Relaxed structures from a DFT study of these cases:
- Ga in place of one Zr atom 1.1 Å below the Si-terminated ZrSi2(021) surface; axes c < a < b
- Ga in place of one Zr atom 4.3 Å below the Si-terminated ZrSi2(021) surface; axes c < a < b

They can include metastable forms, forms that only their symmetry keeps from distorting, and reference structures, such as a clean host or a free molecule. Many lattices were held, and may come from another functional. Learned potentials proposed many of the starting structures, and made any amorphous part.

A slab (1 Ga, 32 Si and 15 Zr atoms), relaxed in rev-vdW-DF2 with the first 16 atoms held:
48
Lattice="8.4584 0 0 -1.6152 7.2137 0 0 0 25.7" pbc="T T F"
Si 7.926 1.775 5.5
Si 7.119 5.381 5.5
Si 4.59 1.028 5.852
Si 3.782 4.634 5.852
Zr 1.922 0.43 6.544
Zr 1.115 4.037 6.544
Zr 6.049 3.248 6.8
Zr 5.241 6.855 6.8
Si 3.381 2.651 7.493
Si 2.574 6.258 7.493
Si 0.045 1.904 7.844
Si -0.763 5.511 7.844
Si 6.331 1.417 8.789
Si 5.524 5.024 8.789
Si 2.995 0.67 9.141
Si 2.187 4.277 9.141
Zr 0.326 0.069 9.832
Zr -0.489 3.684 9.836
Zr 4.46 2.892 10.148
Zr 3.649 6.5 10.148
Si 1.79 2.295 10.777
Si 0.986 5.907 10.807
Si 6.911 1.547 11.143
Si 6.092 5.155 11.143
Si 4.763 1.053 12.131
Si 3.941 4.684 12.13
Si 1.402 0.306 12.429
Si 0.583 3.929 12.431
Zr 6.371 3.318 13.144
Zr 5.585 6.941 13.13
Zr 2.874 2.536 13.37
Zr 2.058 6.145 13.464
Si 0.243 1.97 14.119
Si -0.597 5.55 14.063
Si 5.301 1.164 14.491
Si 4.484 4.815 14.49
Si 3.04 0.822 15.436
Si 2.264 4.143 15.427
Si 7.439 3.601 15.74
Si 6.635 7.118 15.734
Zr 4.767 2.968 16.413
Zr 3.942 6.554 16.485
Zr 0.508 5.8 16.663
Si 7.257 1.607 17.166
Si 6.343 5.23 17.28
Si 2.608 4.209 17.733
Si 3.428 0.868 17.755
Ga 1.153 2.027 17.832

A slab (1 Ga, 32 Si and 15 Zr atoms), relaxed in rev-vdW-DF2 with the first 16 atoms held:
48
Lattice="8.4584 0 0 -1.6152 7.2137 0 0 0 25.7" pbc="T T F"
Si 7.926 1.775 5.5
Si 7.119 5.381 5.5
Si 4.59 1.028 5.852
Si 3.782 4.634 5.852
Zr 1.922 0.43 6.544
Zr 1.115 4.037 6.544
Zr 6.049 3.248 6.8
Zr 5.241 6.855 6.8
Si 3.381 2.651 7.493
Si 2.574 6.258 7.493
Si 0.045 1.904 7.844
Si -0.763 5.511 7.844
Si 6.331 1.417 8.789
Si 5.524 5.024 8.789
Si 2.995 0.67 9.141
Si 2.187 4.277 9.141
Zr 0.326 0.069 9.833
Zr -0.489 3.684 9.836
Zr 4.461 2.891 10.148
Zr 3.65 6.5 10.147
Si 1.791 2.295 10.777
Si 0.986 5.905 10.806
Si 6.912 1.547 11.143
Si 6.091 5.154 11.142
Si 4.765 1.052 12.131
Si 3.939 4.681 12.128
Si 1.402 0.305 12.43
Si 0.584 3.927 12.431
Zr 6.373 3.317 13.145
Zr 5.586 6.94 13.13
Zr 2.874 2.534 13.369
Zr 2.06 6.144 13.464
Si 0.243 1.971 14.118
Si -0.596 5.549 14.065
Si 5.309 1.163 14.493
Si 4.482 4.811 14.486
Si 3.056 0.819 15.436
Si 2.261 4.142 15.425
Si 7.44 3.598 15.746
Si 6.632 7.114 15.733
Zr 4.763 2.971 16.414
Zr 3.946 6.545 16.48
Zr 0.508 5.806 16.666
Si 7.247 1.6 17.17
Si 6.343 5.229 17.282
Si 2.576 4.181 17.731
Si 3.453 0.861 17.759
Ga 1.155 1.94 17.819

A slab (1 Ga, 32 Si and 15 Zr atoms), relaxed in rev-vdW-DF2 with the first 16 atoms held:
48
Lattice="8.4584 0 0 -1.6152 7.2137 0 0 0 25.7" pbc="T T F"
Si 7.926 1.775 5.5
Si 7.119 5.381 5.5
Si 4.59 1.028 5.852
Si 3.782 4.634 5.852
Zr 1.922 0.43 6.544
Zr 1.115 4.037 6.544
Zr 6.049 3.248 6.8
Zr 5.241 6.855 6.8
Si 3.381 2.651 7.493
Si 2.574 6.258 7.493
Si 0.045 1.904 7.844
Si -0.763 5.511 7.844
Si 6.331 1.417 8.789
Si 5.524 5.024 8.789
Si 2.995 0.67 9.141
Si 2.187 4.277 9.141
Zr 0.337 0.088 9.851
Zr -0.48 3.669 9.855
Zr 4.466 2.897 10.127
Zr 3.654 6.494 10.171
Si 1.829 2.303 10.827
Si 0.993 5.906 10.795
Si 6.837 1.517 11.135
Si 6.044 5.158 11.127
Si 4.643 1.145 12.169
Si 3.906 4.55 12.195
Si 1.371 0.254 12.437
Si 0.508 3.982 12.428
Zr 6.364 3.332 13.098
Zr 5.554 6.92 13.133
Zr 2.065 6.139 13.406
Ga 2.231 2.477 13.701
Si -0.627 5.551 14.09
Si -0.082 1.879 14.229
Si 5.358 1.235 14.487
Si 4.637 4.804 14.533
Si 3.226 0.753 15.385
Si 2.476 4.348 15.429
Si 7.404 3.604 15.831
Si 6.609 7.136 15.859
Zr 4.734 2.967 16.542
Zr 3.912 6.573 16.464
Zr 1.275 2.193 16.62
Zr 0.482 5.796 16.629
Si 7.122 1.613 17.304
Si 6.31 5.197 17.361
Si 3.415 0.763 17.731
Si 2.604 4.395 17.766

A slab (1 Ga, 32 Si and 15 Zr atoms), relaxed in rev-vdW-DF2 with the first 16 atoms held:
48
Lattice="8.4584 0 0 -1.6152 7.2137 0 0 0 25.7" pbc="T T F"
Si 7.926 1.775 5.5
Si 7.119 5.381 5.5
Si 4.59 1.028 5.852
Si 3.782 4.634 5.852
Zr 1.922 0.43 6.544
Zr 1.115 4.037 6.544
Zr 6.049 3.248 6.8
Zr 5.241 6.855 6.8
Si 3.381 2.651 7.493
Si 2.574 6.258 7.493
Si 0.045 1.904 7.844
Si -0.763 5.511 7.844
Si 6.331 1.417 8.789
Si 5.524 5.024 8.789
Si 2.995 0.67 9.141
Si 2.187 4.277 9.141
Zr 0.278 0.063 9.83
Zr -0.488 3.677 9.801
Zr 4.468 2.891 10.116
Zr 3.644 6.502 10.144
Si 0.977 5.901 10.748
Si 1.79 2.294 10.755
Si 6.894 1.66 11.212
Si 6.138 5.042 11.21
Si 4.776 1.125 12.148
Si 3.993 4.631 12.144
Si 1.366 0.301 12.382
Si 0.482 3.904 12.399
Zr 5.498 6.912 13.072
Zr 2.804 2.527 13.379
Zr 2.019 6.132 13.353
Si 0.181 1.879 13.978
Si -0.651 5.604 13.996
Si 5.331 1.309 14.459
Si 4.563 4.701 14.461
Ga 7.064 3.47 15.048
Si 3.119 0.707 15.35
Si 2.311 4.3 15.365
Si 6.58 7.155 15.656
Zr 3.749 6.532 16.408
Zr 4.611 2.913 16.521
Zr 1.146 2.186 16.61
Zr 0.34 5.723 16.6
Si 6.985 1.238 17.414
Si 7.293 3.544 17.549
Si 6.04 5.514 17.453
Si 3.255 0.719 17.692
Si 2.562 4.374 17.716
